Relaxed structures: F-43m InSb(100) on I41/amd Mg2NF(001)

4 cells of InSb(100) on 5 of Mg2NF(001), with [011] along [120]; the film is strained by +0.7% and +0.7% in the plane and −0.7% along its normal. The learned potential PET-MAD placed the film on the substrate, for up to three pairs of terminations. DFT then relaxed up to 6 Å on each side of the interface, with the rest of the substrate held and the rest of the film rigid, and the same atoms of each slab alone.

The strained slab of F-43m InSb(100) alone (28 In and 28 Sb atoms), relaxed in r2SCAN+rVV10:
56
Lattice="4.1561 8.3123 0 -8.3123 4.1561 0 0 0 33.6" pbc="T T F"
In -3.11 3.14 6.846
In -5.188 9.374 6.847
Sb -1.895 5.57 6.939
Sb -6.403 6.944 6.939
Sb -0.169 9.023 6.939
Sb -3.974 11.804 6.939
In 0.006 4.178 8.663
In -4.15 6.256 8.663
In 2.084 8.335 8.663
In -2.071 10.413 8.663
Sb -1.04 2.104 10.314
Sb -5.18 4.174 10.314
Sb 1.054 6.252 10.314
Sb -3.118 8.338 10.314
In -3.111 3.136 11.936
In -7.267 5.215 11.936
In -1.033 7.293 11.936
In -5.189 9.371 11.936
Sb -2.072 5.215 13.556
Sb -6.228 7.293 13.556
Sb 0.006 9.371 13.556
Sb -4.15 11.449 13.556
In 0.006 4.175 15.176
In -4.15 6.253 15.176
In 2.084 8.332 15.176
In -2.072 10.41 15.176
Sb -1.033 2.097 16.797
Sb -5.189 4.176 16.797
Sb 1.045 6.253 16.797
Sb -3.111 8.332 16.797
In -3.111 3.136 18.417
In -7.267 5.215 18.417
In -1.033 7.293 18.417
In -5.189 9.371 18.417
Sb -2.072 5.215 20.037
Sb -6.228 7.293 20.037
Sb 0.006 9.371 20.037
Sb -4.15 11.449 20.037
In 0.006 4.175 21.657
In -4.15 6.253 21.657
In 2.084 8.332 21.657
In -2.072 10.41 21.657
Sb -1.028 2.111 23.262
Sb -5.196 4.163 23.261
Sb 1.038 6.241 23.261
Sb -3.106 8.346 23.262
In -3.113 3.138 24.909
In -7.268 5.218 24.91
In -1.033 7.296 24.91
In -5.191 9.373 24.909
In -0.007 4.181 26.552
Sb -2.413 5.386 26.595
Sb -5.909 7.136 26.599
Sb 0.325 9.214 26.599
In -2.086 10.415 26.552
Sb -4.491 11.62 26.595

The interface (40 F, 28 In, 80 Mg, 40 N and 28 Sb atoms), relaxed in r2SCAN+rVV10:
216
Lattice="4.1561 8.3123 0 -8.3123 4.1561 0 0 0 56" pbc="T T F"
Mg -2.082 2.078 6.64
Mg -6.238 6.234 6.64
Mg -2.082 6.234 6.64
Mg 2.074 6.234 6.64
Mg -2.082 10.39 6.64
F -0.002 2.078 6.702
F -4.158 6.234 6.702
F -0.002 6.234 6.702
F -4.158 10.39 6.702
F -0.002 10.39 6.702
N -6.238 4.156 6.97
N -2.082 4.156 6.97
N 2.074 4.156 6.97
N -2.082 8.312 6.97
N 2.074 8.312 6.97
Mg -4.159 4.154 7.228
Mg -0.003 4.154 7.228
Mg -4.159 8.31 7.228
Mg -0.003 8.31 7.228
Mg 4.153 8.31 7.228
Mg -6.236 4.155 9.067
Mg -2.08 4.155 9.067
Mg 2.076 4.155 9.067
Mg -2.08 8.312 9.067
Mg 2.076 8.312 9.067
N -4.158 4.156 9.443
N -0.002 4.156 9.443
N -4.158 8.312 9.443
N -0.001 8.312 9.443
N 4.155 8.312 9.443
F -2.08 2.076 9.5
F -6.236 6.233 9.5
F -2.079 6.233 9.5
F 2.077 6.233 9.5
F -2.08 10.389 9.5
Mg -0.002 2.077 9.832
Mg -4.158 6.234 9.832
Mg -0.002 6.233 9.832
Mg -4.158 10.39 9.832
Mg -0.002 10.39 9.832
Mg 0 0 11.574
Mg -4.156 4.156 11.574
Mg 0 4.156 11.574
Mg -4.156 8.312 11.574
Mg 0 8.312 11.574
N -4.156 2.078 11.943
N 0 2.078 11.943
F -6.234 4.156 11.943
F -2.078 4.156 11.943
F 2.078 4.156 11.943
N -4.156 6.234 11.943
N 0 6.234 11.943
F -2.078 8.312 11.943
F 2.078 8.312 11.943
N -4.156 10.39 11.943
Mg -2.078 2.078 12.312
Mg -6.234 6.234 12.312
Mg -2.078 6.234 12.312
Mg 2.078 6.234 12.312
Mg -2.078 10.39 12.312
Mg -4.156 2.078 14.071
Mg 0 2.078 14.071
Mg -4.156 6.234 14.071
Mg 0 6.234 14.071
Mg -4.156 10.39 14.071
F 0 0 14.44
N -2.078 2.078 14.44
F -4.156 4.156 14.44
F 0 4.156 14.44
N -6.234 6.234 14.44
N -2.078 6.234 14.44
N 2.078 6.234 14.44
F -4.156 8.312 14.44
F 0 8.312 14.44
N -2.078 10.39 14.44
Mg -6.234 4.156 14.808
Mg -2.078 4.156 14.808
Mg 2.078 4.156 14.808
Mg -2.078 8.312 14.808
Mg 2.078 8.312 14.808
Mg -2.078 2.078 16.568
Mg -6.234 6.234 16.568
Mg -2.078 6.234 16.568
Mg 2.078 6.234 16.568
Mg -2.078 10.39 16.568
F -4.156 2.078 16.936
F 0 2.078 16.936
N -6.234 4.156 16.936
N -2.078 4.156 16.936
N 2.078 4.156 16.936
F -4.156 6.234 16.936
F 0 6.234 16.936
N -2.078 8.312 16.936
N 2.078 8.312 16.936
F -4.156 10.39 16.936
Mg 0 0 17.305
Mg -4.156 4.156 17.305
Mg 0 4.156 17.305
Mg -4.156 8.312 17.305
Mg 0 8.312 17.305
Mg -6.234 4.156 19.064
Mg -2.078 4.156 19.064
Mg 2.078 4.156 19.064
Mg -2.078 8.312 19.064
Mg 2.078 8.312 19.064
N 0 0 19.433
F -2.078 2.078 19.433
N -4.156 4.156 19.433
N 0 4.156 19.433
F -6.234 6.234 19.433
F -2.078 6.234 19.433
F 2.078 6.234 19.433
N -4.156 8.312 19.433
N 0 8.312 19.433
F -2.078 10.39 19.433
Mg -4.156 2.078 19.802
Mg 0 2.078 19.802
Mg -4.156 6.234 19.802
Mg 0 6.234 19.802
Mg -4.156 10.39 19.802
Mg 0.001 0.003 21.533
Mg 0.01 4.146 21.585
Mg -4.155 4.151 21.552
Mg -4.15 8.324 21.593
Mg -0.014 8.322 21.631
F 2.072 8.316 21.802
N -4.162 2.113 21.902
N 0.018 2.065 21.934
F -6.231 4.19 21.864
N -0.019 6.207 21.912
N -4.151 10.409 21.912
F -2.074 4.164 22.018
N -4.141 6.224 21.977
F -6.216 8.299 21.979
F -2.105 8.291 22.02
Mg -2.086 2.052 22.265
Mg -6.229 6.222 22.28
Mg -2.071 6.215 22.264
Mg 2.087 6.269 22.253
Mg -2.075 10.44 22.275
F -0.102 8.3 23.865
Mg 0.051 6.258 24.034
Mg -0.029 2.046 24.087
Mg -4.137 6.225 24.134
Mg -0.002 10.386 24.08
Mg -4.152 10.451 24.073
F 0.024 4.158 24.276
F -4.128 8.305 24.335
N -2.082 2.042 24.357
N -6.238 6.241 24.422
N 2.092 6.298 24.362
N -2.086 10.426 24.373
F -8.293 4.182 24.607
F -4.142 4.179 24.558
N -2.054 6.212 24.588
Mg -2.066 4.043 24.728
Mg 2.111 4.287 24.742
Mg -2.051 8.403 24.674
Mg -6.241 4.072 24.923
Mg 2.078 8.332 24.861
Sb -6.134 6.367 26.662
In -1.58 6.073 26.857
Sb -0.004 8.463 26.997
In -0.224 3.494 27.64
In 1.909 7.601 28.79
In -1.673 9.604 28.956
Sb -3.11 7.25 29.422
Sb -4.91 3.834 29.472
Sb -0.871 1.514 29.721
Sb 1.115 5.128 29.727
In -3.152 2.401 31.238
In -7.07 4.383 31.226
In -0.973 6.471 31.211
In -4.978 8.448 31.267
Sb -1.966 4.389 32.87
Sb -6.122 6.467 32.87
Sb 0.113 8.545 32.87
Sb -4.044 10.623 32.87
In 0.112 3.349 34.49
In -4.044 5.428 34.49
In 2.191 7.506 34.49
In -1.966 9.584 34.49
Sb -0.926 1.272 36.111
Sb -5.083 3.349 36.111
Sb 1.152 5.428 36.111
Sb -3.005 7.506 36.111
In -3.005 2.311 37.731
In -7.161 4.389 37.731
In -0.927 6.467 37.731
In -5.083 8.545 37.731
Sb -1.966 4.389 39.351
Sb -6.122 6.467 39.351
Sb 0.113 8.545 39.351
Sb -4.044 10.623 39.351
In 0.112 3.349 40.972
In -4.044 5.428 40.972
In 2.191 7.506 40.972
In -1.966 9.584 40.972
Sb -0.926 1.272 42.592
Sb -5.083 3.349 42.592
Sb 1.152 5.428 42.592
Sb -3.005 7.506 42.592
In -3.02 2.326 44.192
In -7.137 4.383 44.214
In -0.903 6.461 44.214
In -5.098 8.56 44.192
Sb -2.008 4.4 45.848
Sb -6.151 6.503 45.848
Sb 0.084 8.581 45.848
Sb -4.086 10.634 45.848
In -0.188 2.86 47.354
In -3.827 5.973 47.353
In 2.407 8.051 47.353
In -2.266 9.094 47.354
Sb -0.712 1.172 49.442
Sb -2.79 7.406 49.442

The strained slab of F-43m InSb(100) alone (28 In and 28 Sb atoms), relaxed in r2SCAN+rVV10:
56
Lattice="4.1561 8.3123 0 -8.3123 4.1561 0 0 0 38.4" pbc="T T F"
Sb -0.193 7.884 7.718
In -1.265 5.125 8.504
In 0.95 3.017 8.681
Sb -4.186 5.688 9.282
In -1.462 9.394 9.62
In 1.702 7.74 9.78
Sb -0.82 1.501 10.771
Sb 1.102 5.226 10.893
Sb -5.008 3.517 11.02
Sb -3.089 7.557 11.127
In -2.889 2.304 12.567
In -7.277 4.461 12.557
In -0.859 6.448 12.582
In -5.195 8.63 12.677
Sb -1.957 4.413 14.224
Sb -6.113 6.491 14.224
Sb 0.121 8.569 14.224
Sb -4.035 10.647 14.224
In 0.121 3.374 15.844
In -4.035 5.452 15.844
In 2.199 7.53 15.844
In -1.957 9.608 15.844
Sb -0.918 1.296 17.464
Sb -5.074 3.374 17.464
Sb 1.16 5.452 17.464
Sb -2.996 7.53 17.464
In -2.996 2.335 19.085
In -7.152 4.413 19.085
In -0.918 6.491 19.085
In -5.074 8.569 19.085
Sb -1.957 4.413 20.705
Sb -6.113 6.491 20.705
Sb 0.121 8.569 20.705
Sb -4.035 10.647 20.705
In 0.121 3.374 22.325
In -4.035 5.452 22.325
In 2.199 7.53 22.325
In -1.957 9.608 22.325
Sb -0.918 1.296 23.945
Sb -5.074 3.374 23.945
Sb 1.16 5.452 23.945
Sb -2.996 7.53 23.945
In -3.011 2.35 25.546
In -5.089 8.585 25.546
In -7.129 4.407 25.567
In -0.894 6.485 25.567
Sb -1.999 4.424 27.202
Sb -6.142 6.527 27.201
Sb 0.092 8.605 27.201
Sb -4.077 10.658 27.202
In -0.179 2.884 28.707
In -3.819 5.997 28.707
In 2.416 8.075 28.707
In -2.257 9.118 28.707
Sb -0.704 1.196 30.795
Sb -2.782 7.43 30.795
